Relaxed structures: SeS

Biaxial strain was applied to SeS in the (010) plane. Positive strain is tensile. Indices refer to the conventional cell of the ordered crystal (P1). On the hexagonal axes of the simpler crystal in which S and Se aren't told apart, (010) is of the type {10-10}. The atoms and the rest of the lattice relaxed, so that the only stress is the imposed one.

SeS (P1), relaxed in r2SCAN+rVV10 (our DFT code) (doubtful: it relaxed to a cell whose proportions differ from the given one's by over 8%):
6
Lattice="-4.2736 -0.0111 0.0105 2.0417 -0.0045 -3.8315 0.0661 -9.4337 0.0459" pbc="T T T"
Se 2.025 -9.437 -3.775
S -0.836 -7.852 -3.057
S -0.895 -3.251 -3.074
Se -2.908 -1.691 -0.847
S -2.924 -6.419 -0.707
Se -0.055 -4.817 0.012

SeS (P1), -1.5% biaxial strain in the (010) plane, relaxed in HSE06+D3 (VASP):
6
Lattice="-4.5326 -0.016 0.0113 2.166 -0.0038 -4.1598 0.0582 -9.0962 0.0276" pbc="T T T"
Se 2.133 -0.005 -4.145
S -0.927 -7.581 -3.406
S -0.984 -3.135 -3.405
Se -3.118 -1.633 -0.851
S -3.133 -6.189 -0.725
Se -0.003 -4.643 -0.003

SeS (P1), -1.5% biaxial strain in the (010) plane, relaxed in rVV10 (our DFT code) (doubtful: it relaxed to a cell whose proportions differ from the given one's by over 8%):
6
Lattice="-4.0968 -0.0002 -0.0002 1.9481 -0.0523 -3.8508 0.0871 -9.5495 -0.0612" pbc="T T T"
Se 1.798 -0.056 -3.848
S -0.766 -7.985 -3.14
S -0.819 -3.325 -3.107
Se -2.747 -1.705 -0.923
S -2.76 -6.495 -0.806
Se -0.099 -4.877 -0.031

SeS (P1), -1.5% biaxial strain in the (010) plane, relaxed in r2SCAN+D3(BJ) (our DFT code) (doubtful: it relaxed to a cell whose proportions differ from the given one's by over 8%):
6
Lattice="-4.2391 -0.0109 0.0108 2.0259 -0.0286 -3.9482 0.0653 -9.2708 -0.0201" pbc="T T T"
Se 1.936 -0.031 -3.937
S -0.826 -7.742 -3.217
S -0.884 -3.216 -3.2
Se -2.88 -1.663 -0.873
S -2.897 -6.307 -0.765
Se -0.062 -4.733 -0.023

SeS (P1), -1.5% biaxial strain in the (010) plane, relaxed in r2SCAN+rVV10 (our DFT code) (doubtful: it relaxed to a cell whose proportions differ from the given one's by over 8%):
6
Lattice="-4.2099 -0.0105 0.011 2.012 -0.0309 -3.9291 0.0657 -9.2912 -0.03" pbc="T T T"
Se 1.916 -0.033 -3.919
S -0.816 -7.761 -3.202
S -0.874 -3.225 -3.182
Se -2.856 -1.666 -0.877
S -2.874 -6.321 -0.773
Se -0.068 -4.743 -0.027

SeS (P1), +1.5% biaxial strain in the (010) plane, relaxed in HSE06+D3 (VASP):
6
Lattice="-4.6706 -0.0166 0.0062 2.2264 0.0129 -4.03 0.0595 -9.3724 0.103" pbc="T T T"
Se -2.379 -9.371 -3.908
S -1.04 -3.216 -3.27
S -0.981 -7.791 -3.236
Se -3.236 -1.684 -0.815
S -3.246 -6.38 -0.659
Se 0.038 -4.786 0.036

SeS (P1), +1.5% biaxial strain in the (010) plane, relaxed in rVV10 (our DFT code) (doubtful: it relaxed to a cell whose proportions differ from the given one's by over 8%):
6
Lattice="-4.2216 -0.0003 0.0034 2.0102 -0.0092 -3.6823 0.0893 -9.8391 0.0521" pbc="T T T"
Se 1.94 -5.033 -3.651
Se 1.89 -0.011 -3.681
S -0.801 -8.183 -2.905
S -0.863 -3.392 -2.923
Se -2.848 -1.749 -0.87
S -2.857 -6.689 -0.696

SeS (P1), +1.5% biaxial strain in the (010) plane, relaxed in r2SCAN+D3(BJ) (our DFT code) (doubtful: it relaxed to a cell whose proportions differ from the given one's by over 8%):
6
Lattice="-4.3681 -0.0113 0.0086 2.0845 0.0178 -3.76 0.0667 -9.5526 0.1098" pbc="T T T"
Se 2.089 -9.53 -3.638
S -0.868 -7.929 -2.95
S -0.931 -3.274 -2.997
Se -2.987 -1.71 -0.819
S -2.998 -6.5 -0.65
Se -0.033 -4.879 0.045

SeS (P1), +1.5% biaxial strain in the (010) plane, relaxed in r2SCAN+rVV10 (our DFT code) (doubtful: it relaxed to a cell whose proportions differ from the given one's by over 8%):
6
Lattice="-4.3381 -0.011 0.0096 2.0713 0.0165 -3.7353 0.0671 -9.5735 0.1135" pbc="T T T"
Se 2.068 -9.553 -3.611
S -0.919 -3.282 -2.969
S -0.856 -7.947 -2.92
Se -2.961 -1.713 -0.82
S -2.973 -6.514 -0.647
Se -0.041 -4.889 0.048

SeS (P1), +3% biaxial strain in the (010) plane, relaxed in HSE06+D3 (VASP):
6
Lattice="-4.7396 -0.0168 -0.0026 2.2516 0.0156 -3.9517 0.0604 -9.51 0.1229" pbc="T T T"
Se -2.403 -9.503 -3.819
S -1.012 -7.901 -3.158
S -1.074 -3.264 -3.199
Se -3.295 -1.708 -0.806
S -3.302 -6.475 -0.644
Se -4.681 -4.874 0.044

SeS (P1), +3% biaxial strain in the (010) plane, relaxed in rVV10 (our DFT code) (doubtful: it relaxed to a cell whose proportions differ from the given one's by over 8%):
6
Lattice="-4.284 -0.0003 0.0061 2.0418 0.006 -3.6069 0.0903 -9.984 0.0938" pbc="T T T"
Se 1.986 -5.09 -3.552
S -0.818 -8.288 -2.807
S -0.887 -3.431 -2.842
Se -2.899 -1.771 -0.849
S -2.904 -6.787 -0.651
Se -0.105 -0.002 -0.002

SeS (P1), +3% biaxial strain in the (010) plane, relaxed in r2SCAN+D3(BJ) (our DFT code) (doubtful: it relaxed to a cell whose proportions differ from the given one's by over 8%):
6
Lattice="-4.4327 -0.0115 0.0089 2.1151 0.0344 -3.6714 0.0674 -9.6936 0.1587" pbc="T T T"
Se 2.134 -9.653 -3.502
S -0.955 -3.309 -2.903
S -0.888 -8.029 -2.834
Se -3.04 -1.733 -0.796
S -3.048 -6.596 -0.603
Se -0.018 -4.951 0.072

SeS (P1), +3% biaxial strain in the (010) plane, relaxed in r2SCAN+rVV10 (our DFT code) (doubtful: it relaxed to a cell whose proportions differ from the given one's by over 8%):
6
Lattice="-4.4022 -0.0112 0.0109 2.1025 0.0338 -3.6447 0.068 -9.7144 0.1702" pbc="T T T"
Se 2.113 -9.674 -3.465
S -0.941 -3.316 -2.871
S -0.875 -8.047 -2.795
Se -3.014 -1.736 -0.794
S -3.022 -6.61 -0.593
Se -0.026 -4.961 0.079

SeS (P1), +3% biaxial strain in the (010) plane, other dimensions held, relaxed in HSE06+D3 (VASP):
6
Lattice="-4.7397 -0.0167 0.0047 2.2582 0.0083 -4.0948 0.0608 -9.5122 0.0784" pbc="T T T"
Se -2.391 -9.513 -4.001
S -1.007 -7.911 -3.33
S -1.07 -3.27 -3.35
Se -3.3 -1.709 -0.813
S -3.302 -6.475 -0.673
Se -4.676 -4.876 0.028

SeS (P1), +3% biaxial strain in the (010) plane, other dimensions held, relaxed in rVV10 (our DFT code) (doubtful: it relaxed to a cell whose proportions differ from the given one's by over 8%):
6
Lattice="-4.284 -0.0002 0.0009 2.0381 -0.0293 -3.7634 0.0911 -9.9858 0.0004" pbc="T T T"
Se 1.995 -5.127 -3.758
S -0.827 -8.324 -3.04
S -0.896 -3.464 -3.026
Se -2.907 -1.775 -0.873
S -2.907 -6.788 -0.73
Se -0.095 -0.002 -0.002

SeS (P1), +3% biaxial strain in the (010) plane, other dimensions held, relaxed in r2SCAN+D3(BJ) (our DFT code) (doubtful: it relaxed to a cell whose proportions differ from the given one's by over 8%):
6
Lattice="-4.4327 -0.0114 0.0094 2.1163 -0.0039 -3.8543 0.0681 -9.6947 0.0513" pbc="T T T"
Se 2.149 -9.694 -3.795
S -0.892 -8.069 -3.1
S -0.96 -3.346 -3.112
Se -3.048 -1.735 -0.823
S -3.051 -6.594 -0.687
Se -0.005 -4.952 0.016

SeS (P1), +3% biaxial strain in the (010) plane, other dimensions held, relaxed in r2SCAN+rVV10 (our DFT code) (doubtful: it relaxed to a cell whose proportions differ from the given one's by over 8%):
6
Lattice="-4.4022 -0.011 0.0102 2.1024 -0.0054 -3.8312 0.0686 -9.7161 0.0479" pbc="T T T"
Se 2.128 -9.717 -3.776
S -0.88 -8.088 -3.077
S -0.948 -3.355 -3.088
Se -3.022 -1.738 -0.825
S -3.027 -6.609 -0.689
Se -0.013 -4.962 0.015
